Relaxed structures: Y6GaBi2

One point defect at a time was put into Y6GaBi2: Y vacancy (11-fold site); Y vacancy (12-fold site); Ga interstitial. The perfect cell has 27 atoms. Its lattice was held, and the atoms relaxed.

Y6GaBi2 (P-62m), relaxed in r2SCAN:
{"group": "P-62m", "cell": {"a": 8.348, "c": 4.312}, "sites": [["Bi", "2c", "1/3", "2/3", 0], ["Ga", "1b", 0, 0, 0.5], ["Y", "3f", 0, 0.2458, 0], ["Y", "3g", 0, 0.6052, 0.5]]}

Y6GaBi2 (started in P-62m), relaxed in PBEsol:
{"group": "P31m", "cell": {"a": 8.273, "c": 4.215}, "sites": [["Bi", "2b", "1/3", "2/3", 0.4999], ["Ga", "1a", 0, 0, 0], ["Y", "3c", 0, 0.2441, 0.5001], ["Y", "3c", 0, 0.6004, 0]]}

Y6GaBi2 (P-62m), relaxed in r2SCAN+D3(BJ)-ATM:
{"group": "P-62m", "cell": {"a": 8.316, "c": 4.29}, "sites": [["Bi", "2d", "1/3", "2/3", 0.5], ["Ga", "1a", 0, 0, 0], ["Y", "3f", 0, 0.3946, 0], ["Y", "3g", 0, 0.7537, 0.5]]}

A neutral Y vacancy (11-fold site) in Y6GaBi2 (P-62m), 27-atom cell, relaxed in r2SCAN:
26
Lattice="4.174 -7.2297 -4.3123 -8.3481 0 -4.3123 4.174 7.2297 -4.3123" pbc="T T T"
Y -2.059 0 -10.695
Ga 0.067 0 -8.675
Ga 8.079 0 -8.66
Y -1.594 -2.834 -8.627
Y -1.594 2.834 -8.627
Y 3.271 0 -8.472
Y -3.094 -5.499 -6.61
Y -3.094 5.499 -6.61
Bi -4.148 -2.462 -6.488
Bi 4.194 -2.458 -6.455
Y -2.154 0 -6.522
Bi -4.148 2.462 -6.488
Bi 4.194 2.458 -6.455
Bi 0.018 -4.776 -6.442
Y 1.03 -1.73 -6.43
Y 1.03 1.73 -6.43
Bi 0.018 4.776 -6.442
Y 3.311 0 -4.435
Y 2.525 -4.369 -4.295
Y -1.589 -2.93 -4.328
Ga -0.108 0 -4.257
Y -1.589 2.93 -4.328
Y 2.525 4.369 -4.295
Y -2.236 0 -2.218
Y 1.078 -1.725 -2.06
Y 1.078 1.725 -2.06

A neutral Y vacancy (11-fold site) in Y6GaBi2 (P-62m), 27-atom cell, relaxed in PBEsol:
26
Lattice="4.1364 -7.1644 -4.2155 -8.2728 0 -4.2155 4.1364 7.1644 -4.2155" pbc="T T T"
Y -2.057 0 -10.437
Ga 0.053 0 -8.463
Ga 7.962 0 -8.48
Y -1.587 -2.826 -8.424
Y -1.587 2.826 -8.424
Y 3.293 0 -8.301
Y -3.067 -5.474 -6.467
Y -3.067 5.474 -6.467
Bi -4.098 -2.452 -6.352
Bi -4.098 2.452 -6.352
Bi 0.012 -4.734 -6.293
Bi 4.156 -2.444 -6.305
Y 1.017 -1.713 -6.288
Y -2.111 0 -6.341
Y 1.017 1.713 -6.288
Bi 4.156 2.444 -6.305
Bi 0.012 4.734 -6.293
Y 3.313 0 -4.312
Y 2.485 -4.324 -4.212
Y -1.606 -2.923 -4.226
Ga -0.062 0 -4.158
Y -1.606 2.923 -4.226
Y 2.485 4.324 -4.212
Y -2.227 0 -2.229
Y 1.087 -1.703 -2.005
Y 1.087 1.703 -2.005

A neutral Y vacancy (12-fold site) in Y6GaBi2 (P-62m), 27-atom cell, relaxed in r2SCAN:
26
Lattice="4.174 -7.2297 -4.3123 -8.3481 0 -4.3123 4.174 7.2297 -4.3123" pbc="T T T"
Y -2.218 0 -10.502
Y 3.526 0 -8.882
Ga 0.242 0 -8.756
Ga 7.458 0 -8.735
Y -1.635 -2.915 -8.574
Y -1.635 2.915 -8.574
Y -3.148 -5.57 -6.775
Y -3.148 5.57 -6.775
Y -1.921 0 -6.677
Bi 0.073 -4.768 -6.489
Y 1.082 -1.756 -6.541
Y 1.082 1.756 -6.541
Bi 0.073 4.768 -6.489
Bi -4.142 -2.456 -6.431
Bi 4.117 -2.511 -6.392
Bi -4.142 2.456 -6.431
Bi 4.117 2.511 -6.392
Y -1.579 -2.804 -4.44
Y -1.579 2.804 -4.44
Ga 0.083 0 -4.345
Y 2.367 -4.33 -4.174
Y -4.665 0 -4.225
Y 2.367 4.33 -4.174
Y 3.214 0 -4.091
Y 1.021 -1.636 -1.856
Y 1.021 1.636 -1.856

A neutral Y vacancy (12-fold site) in Y6GaBi2 (P-62m), 27-atom cell, relaxed in PBEsol:
26
Lattice="4.1364 -7.1644 -4.2155 -8.2728 0 -4.2155 4.1364 7.1644 -4.2155" pbc="T T T"
Y -2.145 0 -10.25
Ga 0.272 0 -8.554
Y 3.478 0 -8.612
Ga 7.424 0 -8.586
Y -1.608 -2.909 -8.419
Y -1.608 2.909 -8.419
Y -3.109 -5.512 -6.651
Y -3.109 5.512 -6.651
Y -1.931 0 -6.54
Bi 0.043 -4.721 -6.321
Bi 4.084 -2.458 -6.25
Bi -4.086 -2.432 -6.314
Y 1.046 -1.722 -6.348
Y 1.046 1.722 -6.348
Bi -4.086 2.432 -6.314
Bi 4.084 2.458 -6.25
Bi 0.043 4.721 -6.321
Y -1.603 -2.79 -4.272
Y -1.603 2.79 -4.272
Ga -0.025 0 -4.2
Y 2.347 -4.281 -4.099
Y -4.594 0 -4.142
Y 2.347 4.281 -4.099
Y 3.236 0 -4.038
Y 1.037 -1.644 -1.852
Y 1.037 1.644 -1.852

A neutral Ga interstitial in Y6GaBi2 (P-62m), 27-atom cell, relaxed in r2SCAN:
28
Lattice="4.174 -7.2297 -4.3123 -8.3481 0 -4.3123 4.174 7.2297 -4.3123" pbc="T T T"
Y 0.832 1.639 -10.549
Y 3.433 -0.062 -8.767
Y -1.942 3.041 -8.767
Ga 0.788 -0.88 -8.573
Ga -1.329 0.342 -8.573
Y -1.694 -2.735 -8.426
Y 6.165 -0.06 -6.878
Y -3.306 5.408 -6.878
Y 0.862 1.691 -6.849
Bi 4.061 2.335 -6.553
Bi -0.18 4.784 -6.553
Bi -0.082 -4.804 -6.43
Bi -4.292 -2.374 -6.43
Bi 4.056 -2.323 -6.413
Bi -4.212 2.45 -6.412
Y 0.854 -1.783 -5.93
Y -2.142 -0.053 -5.93
Y 2.327 4.229 -4.614
Ga 4.192 -7.001 -4.415
Y 3.45 0.062 -4.253
Ga 0.242 0.616 -4.294
Y -1.843 3.117 -4.253
Y 2.454 -4.296 -4.232
Y -1.875 -3.049 -4.224
Y -5.119 0.076 -4.232
Y 0.858 -1.647 -2.276
Y -2.027 0.019 -2.276
Y 1.06 2.034 -2.042

A neutral Ga interstitial in Y6GaBi2 (P-62m), 27-atom cell, relaxed in PBEsol:
28
Lattice="4.1364 -7.1644 -4.2155 -8.2728 0 -4.2155 4.1364 7.1644 -4.2155" pbc="T T T"
Y 0.828 1.631 -10.302
Y 3.417 -0.059 -8.538
Y -1.93 3.028 -8.537
Ga 0.787 -0.897 -8.388
Ga -1.339 0.331 -8.389
Y -1.68 -2.715 -8.253
Y 6.137 -0.092 -6.775
Y -3.319 5.368 -6.776
Y 0.85 1.668 -6.697
Bi 4.052 2.321 -6.407
Bi -0.187 4.768 -6.407
Bi -0.086 -4.768 -6.301
Bi -4.257 -2.361 -6.301
Bi 3.992 -2.286 -6.256
Bi -4.146 2.413 -6.256
Y 0.83 -1.753 -5.752
Y -2.104 -0.059 -5.754
Y 2.27 4.128 -4.491
Ga 4.183 -6.886 -4.344
Y 2.423 -4.255 -4.166
Y -5.066 0.069 -4.166
Y 3.436 0.079 -4.155
Ga 0.246 0.624 -4.166
Y -1.821 3.114 -4.155
Y -1.877 -3.054 -4.142
Y 0.847 -1.655 -2.212
Y -2.027 0.004 -2.213
Y 1.078 2.064 -1.995

A neutral Ga interstitial in Y6GaBi2 (P-62m), 27-atom cell, relaxed in r2SCAN+D3(BJ)-ATM:
28
Lattice="4.158 -7.2019 -4.2901 -8.316 0 -4.2901 4.158 7.2019 -4.2901" pbc="T T T"
Y 0.831 1.637 -10.49
Y 3.424 -0.062 -8.716
Y -1.937 3.033 -8.716
Ga 0.786 -0.883 -8.531
Ga -1.328 0.338 -8.531
Y -1.689 -2.728 -8.382
Y 6.147 -0.067 -6.853
Y -3.303 5.389 -6.853
Y 0.86 1.687 -6.821
Bi 4.05 2.325 -6.519
Bi -0.183 4.769 -6.52
Bi -0.079 -4.788 -6.397
Bi -4.278 -2.363 -6.397
Bi 4.034 -2.312 -6.378
Bi -4.191 2.437 -6.378
Y 0.845 -1.777 -5.893
Y -2.132 -0.058 -5.893
Y 2.311 4.2 -4.589
Ga 4.183 -6.961 -4.396
Ga 0.247 0.626 -4.271
Y 2.444 -4.279 -4.209
Y -1.87 -3.042 -4.203
Y -5.099 0.076 -4.209
Y 3.438 0.061 -4.234
Y -1.837 3.107 -4.234
Y 0.849 -1.644 -2.263
Y -2.019 0.012 -2.263
Y 1.062 2.037 -2.03
